Relaxed structures from a DFT study of a recoiling Hf atom in HfO2; monoclinic baddeleyite structure, axes a < b < c, β = 99°, bonded to 7 O, 192-atom cell at 0 K, 33° from pointing at a bonded neighbour, on a line that passes 1.1 Å from the O atom 1.7 Å ahead

They can include metastable forms, forms that only their symmetry keeps from distorting, and reference structures, such as a clean host or a free molecule. Many lattices were held, and may come from another functional. Learned potentials proposed many of the starting structures, and made any amorphous part.

The perfect crystal (HfO2), relaxed in r2SCAN with the lattice free:
{"group": "P2_1/c", "cell": {"a": 5.092, "b": 5.159, "c": 5.268, "beta": 99.48}, "sites": [["Hf", "4e", 0.2237, 0.0419, 0.2922], ["O", "4e", 0.0522, 0.7422, 0.5211], ["O", "4e", 0.4298, 0.1659, 0.6563]]}

A supercell (64 Hf and 128 O atoms), relaxed in r2SCAN:
192
Lattice="8.4685 0 10.3744 6.806 -5.1587 -10.4056 10.183 10.3175 -0.0208" pbc="T T T"
Hf 10.579 -0.216 -9.333
Hf 15.671 4.943 -9.344
Hf 7.696 -2.795 -8.89
Hf 12.787 2.363 -8.9
O 9.414 -1.723 -8.626
O 14.506 3.436 -8.637
O 6.128 -3.909 -7.916
O 11.22 1.25 -7.927
O 11.718 -1.25 -7.707
O 16.809 3.909 -7.718
O 8.432 -3.436 -6.998
O 13.524 1.723 -7.008
Hf 10.151 -2.363 -6.735
Hf 15.242 2.795 -6.745
Hf 12.358 0.216 -6.301
Hf 17.45 5.375 -6.312
O 8.985 -0.857 -6.028
O 14.077 -0.856 -6.038
O 14.077 4.302 -6.038
O 19.168 4.302 -6.048
O 10.791 -3.829 -5.328
O 10.791 1.329 -5.328
O 15.883 1.329 -5.339
O 15.883 6.488 -5.339
O 6.198 -1.329 -5.098
O 11.289 -1.329 -5.109
O 11.289 3.829 -5.109
O 16.381 3.829 -5.119
O 8.004 0.856 -4.399
O 13.095 0.857 -4.409
O 13.095 6.015 -4.409
O 18.187 6.015 -4.42
Hf 19.905 4.943 -4.156
Hf 4.631 -0.216 -4.125
Hf 9.722 -0.216 -4.136
Hf 14.814 -0.216 -4.146
Hf 9.722 4.943 -4.136
Hf 14.814 4.943 -4.146
Hf 6.838 -2.795 -3.692
Hf 11.93 -2.795 -3.702
Hf 6.838 2.363 -3.692
Hf 11.93 2.363 -3.702
Hf 17.021 2.363 -3.713
Hf 11.93 7.522 -3.702
O 3.466 -1.723 -3.418
O 8.557 -1.723 -3.429
O 13.649 -1.723 -3.439
O 8.557 3.436 -3.429
O 13.648 3.436 -3.439
O 18.74 3.436 -3.45
O 10.363 -3.909 -2.729
O 5.271 1.25 -2.719
O 10.363 1.25 -2.729
O 15.454 1.25 -2.74
O 10.363 6.409 -2.729
O 15.454 6.409 -2.74
O 5.769 -1.25 -2.499
O 10.861 -1.25 -2.51
O 15.952 -1.25 -2.52
O 10.861 3.909 -2.51
O 15.952 3.909 -2.52
O 21.044 3.909 -2.531
O 12.666 -3.436 -1.81
O 7.575 1.723 -1.8
O 12.666 1.723 -1.81
O 17.758 1.723 -1.821
O 12.666 6.882 -1.81
O 17.758 6.882 -1.821
Hf 19.476 2.795 -1.558
Hf 9.293 -2.363 -1.537
Hf 14.385 -2.363 -1.547
Hf 9.293 2.795 -1.537
Hf 14.385 2.795 -1.547
Hf 14.385 7.954 -1.547
Hf 6.41 0.216 -1.093
Hf 11.501 0.216 -1.104
Hf 16.593 0.216 -1.114
Hf 11.501 5.375 -1.104
Hf 16.593 5.375 -1.114
Hf 21.684 5.375 -1.124
O 18.311 -0.856 -0.851
O 18.311 4.302 -0.851
O 23.402 4.302 -0.861
O 3.036 -0.857 -0.82
O 8.128 -0.856 -0.83
O 13.219 -0.857 -0.84
O 8.128 4.302 -0.83
O 13.219 4.302 -0.84
O 20.117 1.329 -0.151
O 20.117 6.488 -0.151
O 15.026 -3.829 -0.141
O 4.843 1.329 -0.12
O 9.934 1.329 -0.131
O 15.026 1.329 -0.141
O 9.934 6.488 -0.131
O 15.026 6.488 -0.141
O 5.34 -1.329 0.099
O 10.432 -1.329 0.089
O 15.523 -1.329 0.079
O 5.34 3.829 0.099
O 10.432 3.829 0.089
O 15.523 3.829 0.079
O 20.615 3.829 0.068
O 10.432 8.988 0.089
O 2.055 0.856 0.809
O 7.147 0.857 0.799
O 12.238 0.856 0.788
O 17.33 0.857 0.778
O 7.147 6.015 0.799
O 12.238 6.015 0.788
O 17.33 6.015 0.778
O 22.421 6.015 0.768
Hf 19.048 4.943 1.041
Hf 3.773 -0.216 1.072
Hf 8.865 -0.216 1.062
Hf 13.956 -0.216 1.052
Hf 8.865 4.943 1.062
Hf 13.956 4.943 1.052
Hf 11.072 -2.795 1.495
Hf 5.981 2.363 1.506
Hf 11.073 2.363 1.495
Hf 16.164 2.363 1.485
Hf 11.072 7.522 1.495
Hf 16.164 7.522 1.485
O 17.883 3.436 1.748
O 7.7 -1.723 1.769
O 12.791 -1.723 1.759
O 7.7 3.436 1.769
O 12.791 3.436 1.758
O 12.791 8.594 1.759
O 19.688 6.409 2.448
O 4.414 1.25 2.479
O 9.505 1.25 2.468
O 14.597 1.25 2.458
O 9.505 6.409 2.468
O 14.597 6.409 2.458
O 10.003 -1.25 2.688
O 15.095 -1.25 2.677
O 10.003 3.909 2.688
O 15.095 3.909 2.677
O 20.186 3.909 2.667
O 15.095 9.068 2.677
O 6.717 1.723 3.398
O 11.809 1.723 3.387
O 16.9 1.723 3.377
O 11.809 6.882 3.387
O 16.901 6.882 3.377
O 21.992 6.882 3.366
Hf 18.619 2.795 3.64
Hf 18.619 7.954 3.64
Hf 13.528 -2.363 3.65
Hf 8.436 2.795 3.661
Hf 13.528 2.795 3.65
Hf 13.528 7.954 3.65
Hf 5.552 0.216 4.104
Hf 10.644 0.216 4.094
Hf 15.735 0.216 4.084
Hf 10.644 5.375 4.094
Hf 15.735 5.375 4.084
Hf 20.827 5.375 4.073
O 17.454 4.302 4.347
O 7.271 -0.857 4.368
O 12.362 -0.856 4.357
O 12.362 4.302 4.357
O 19.26 6.488 5.046
O 9.077 1.329 5.067
O 14.168 1.329 5.057
O 14.168 6.488 5.057
O 9.575 -1.329 5.287
O 9.575 3.829 5.287
O 14.666 3.829 5.276
O 14.666 8.988 5.276
O 6.289 0.856 5.996
O 11.381 0.857 5.986
O 11.381 6.015 5.986
O 16.472 6.015 5.976
Hf 13.099 4.943 6.249
Hf 8.008 -0.216 6.26
Hf 10.215 2.363 6.693
Hf 15.307 7.522 6.683
O 17.025 8.594 6.946
O 11.934 3.436 6.956
O 8.648 1.25 7.666
O 13.74 6.409 7.656
O 14.238 3.909 7.875
O 19.329 9.068 7.865
O 10.952 1.723 8.585
O 16.043 6.882 8.574
Hf 12.67 2.795 8.848
Hf 17.762 7.954 8.838
Hf 9.787 0.216 9.292
Hf 14.878 5.375 9.281

A supercell after a recoil (64 Hf and 128 O atoms), relaxed in r2SCAN:
192
Lattice="8.4685 0 10.3744 6.806 -5.1587 -10.4056 10.183 10.3175 -0.0208" pbc="T T T"
Hf 10.703 -0.204 -9.351
Hf 15.714 4.94 -9.383
Hf 7.779 -2.629 -8.931
Hf 12.889 2.363 -8.898
O 9.581 -1.764 -8.685
O 14.587 3.447 -8.645
O 6.35 -3.946 -7.996
O 11.321 1.243 -7.929
O 16.866 3.82 -7.785
O 11.85 -1.247 -7.718
Hf 18.313 5.152 -7.4
O 13.63 1.72 -7.009
O 8.542 -3.285 -6.93
Hf 10.296 -2.322 -6.717
Hf 15.343 2.804 -6.708
Hf 12.48 0.221 -6.298
O 9.157 -0.77 -6.075
O 14.151 4.286 -6.053
O 14.183 -0.883 -6.049
O 19.384 4.317 -6.007
O 15.983 1.247 -5.376
O 10.899 -3.819 -5.313
O 10.922 1.342 -5.332
O 15.848 6.58 -5.233
O 6.37 -1.296 -5.116
O 11.418 -1.319 -5.104
O 16.389 3.701 -5.097
O 11.389 3.832 -5.113
O 8.124 0.873 -4.393
O 13.228 0.862 -4.417
O 13.183 5.999 -4.416
Hf 14.94 -0.225 -4.162
Hf 15.002 4.964 -4.205
O 18.273 5.96 -4.176
Hf 4.767 -0.239 -4.132
Hf 9.839 -0.201 -4.135
Hf 9.84 4.948 -4.141
Hf 19.941 4.981 -4.111
Hf 6.949 -2.84 -3.723
Hf 12.039 -2.791 -3.701
Hf 6.948 2.37 -3.69
Hf 12.07 2.38 -3.709
Hf 17.121 2.368 -3.733
Hf 12.058 7.502 -3.712
O 8.688 -1.722 -3.455
O 13.764 -1.729 -3.454
O 18.891 3.351 -3.485
O 3.559 -1.701 -3.385
O 8.67 3.441 -3.439
O 13.76 3.462 -3.436
O 15.564 1.246 -2.755
O 10.484 -3.885 -2.706
O 5.381 1.251 -2.711
O 10.471 1.268 -2.733
O 10.472 6.416 -2.733
O 15.553 6.399 -2.69
O 16.075 -1.254 -2.529
O 5.866 -1.24 -2.502
O 10.987 -1.233 -2.515
O 10.976 3.92 -2.513
O 16.09 3.911 -2.517
O 21.154 3.92 -2.533
O 12.787 -3.437 -1.818
O 12.783 1.724 -1.821
O 7.671 1.756 -1.783
O 17.853 1.758 -1.783
O 12.782 6.872 -1.818
O 17.812 6.986 -1.725
Hf 14.487 -2.349 -1.572
Hf 14.502 2.815 -1.573
Hf 19.585 2.793 -1.567
Hf 14.507 7.937 -1.556
Hf 9.388 -2.348 -1.545
Hf 9.412 2.803 -1.546
Hf 6.532 0.217 -1.112
Hf 11.602 0.23 -1.118
Hf 16.703 0.238 -1.134
Hf 11.62 5.371 -1.116
Hf 16.713 5.385 -1.126
Hf 21.769 5.388 -1.143
O 13.312 -0.854 -0.85
O 8.273 -0.785 -0.862
O 18.433 -0.836 -0.877
O 23.511 4.32 -0.895
O 18.47 4.362 -0.903
O 8.251 4.321 -0.846
O 13.312 4.281 -0.817
O 3.094 -0.905 -0.711
O 15.187 -3.791 -0.178
O 15.137 1.349 -0.153
O 20.222 1.319 -0.155
O 4.909 1.303 -0.1
O 10.038 1.346 -0.129
O 10.047 6.471 -0.14
O 15.133 6.489 -0.122
O 20.223 6.502 -0.148
O 15.618 -1.274 0.044
O 5.461 -1.339 0.09
O 10.541 -1.312 0.091
O 5.461 3.809 0.089
O 10.55 3.84 0.095
O 15.641 3.839 0.072
O 20.736 3.826 0.065
O 10.519 8.971 0.085
O 22.53 6.039 0.743
O 7.217 0.823 0.813
O 17.418 0.813 0.799
O 12.348 0.883 0.777
O 7.249 6.003 0.805
O 17.42 5.959 0.814
O 12.403 6.078 0.77
Hf 14.036 -0.19 1.042
Hf 14.085 4.93 1.046
Hf 19.172 4.944 1.035
Hf 3.961 -0.226 1.059
Hf 8.976 -0.207 1.058
O 2.035 0.74 1.104
Hf 8.954 4.917 1.058
Hf 11.191 -2.772 1.5
Hf 6.087 2.357 1.517
Hf 11.175 2.37 1.501
Hf 16.282 2.362 1.472
Hf 11.129 7.439 1.475
Hf 16.299 7.497 1.477
O 7.827 -1.747 1.738
O 12.927 -1.729 1.745
O 18.019 3.402 1.703
O 7.815 3.396 1.752
O 12.886 3.461 1.775
O 12.71 8.799 1.956
O 9.618 6.377 2.445
O 19.8 6.411 2.445
O 4.5 1.227 2.499
O 9.618 1.239 2.466
O 14.701 1.252 2.454
O 14.687 6.417 2.465
O 15.169 9.039 2.637
O 10.121 -1.256 2.69
O 15.234 -1.241 2.654
O 10.105 3.889 2.695
O 15.21 3.913 2.67
O 20.293 3.905 2.662
O 22.127 6.863 3.344
O 6.81 1.714 3.403
O 11.933 1.701 3.383
O 16.991 1.767 3.384
O 11.925 6.862 3.391
O 16.988 6.9 3.385
Hf 13.645 2.79 3.65
Hf 18.737 2.791 3.634
Hf 18.734 7.947 3.637
Hf 13.7 -2.44 3.681
Hf 8.546 2.764 3.669
Hf 13.691 7.885 3.697
Hf 5.651 0.199 4.127
Hf 10.787 0.188 4.101
Hf 15.855 0.228 4.087
Hf 10.753 5.345 4.1
Hf 15.859 5.357 4.092
Hf 20.939 5.378 4.073
O 7.387 -0.851 4.343
O 17.579 4.323 4.321
O 12.49 -0.915 4.371
O 12.465 4.268 4.381
O 19.349 6.488 5.038
O 9.201 1.298 5.06
O 14.278 1.334 5.06
O 14.264 6.454 5.077
O 9.688 -1.344 5.286
O 9.687 3.777 5.288
O 14.785 3.829 5.276
O 14.829 8.954 5.261
O 11.509 0.844 5.996
O 6.409 0.858 5.989
O 11.464 5.964 6.008
O 16.577 6.009 5.979
Hf 8.123 -0.223 6.245
Hf 13.195 4.922 6.265
Hf 10.324 2.337 6.699
Hf 15.413 7.525 6.686
O 17.15 8.578 6.931
O 12.042 3.396 6.974
O 8.762 1.238 7.651
O 13.853 6.398 7.661
O 14.343 3.904 7.875
O 19.442 9.077 7.873
O 16.147 6.893 8.587
O 11.048 1.694 8.67
Hf 17.868 7.947 8.823
Hf 12.774 2.788 8.855
Hf 9.855 0.177 9.299
Hf 14.985 5.372 9.276
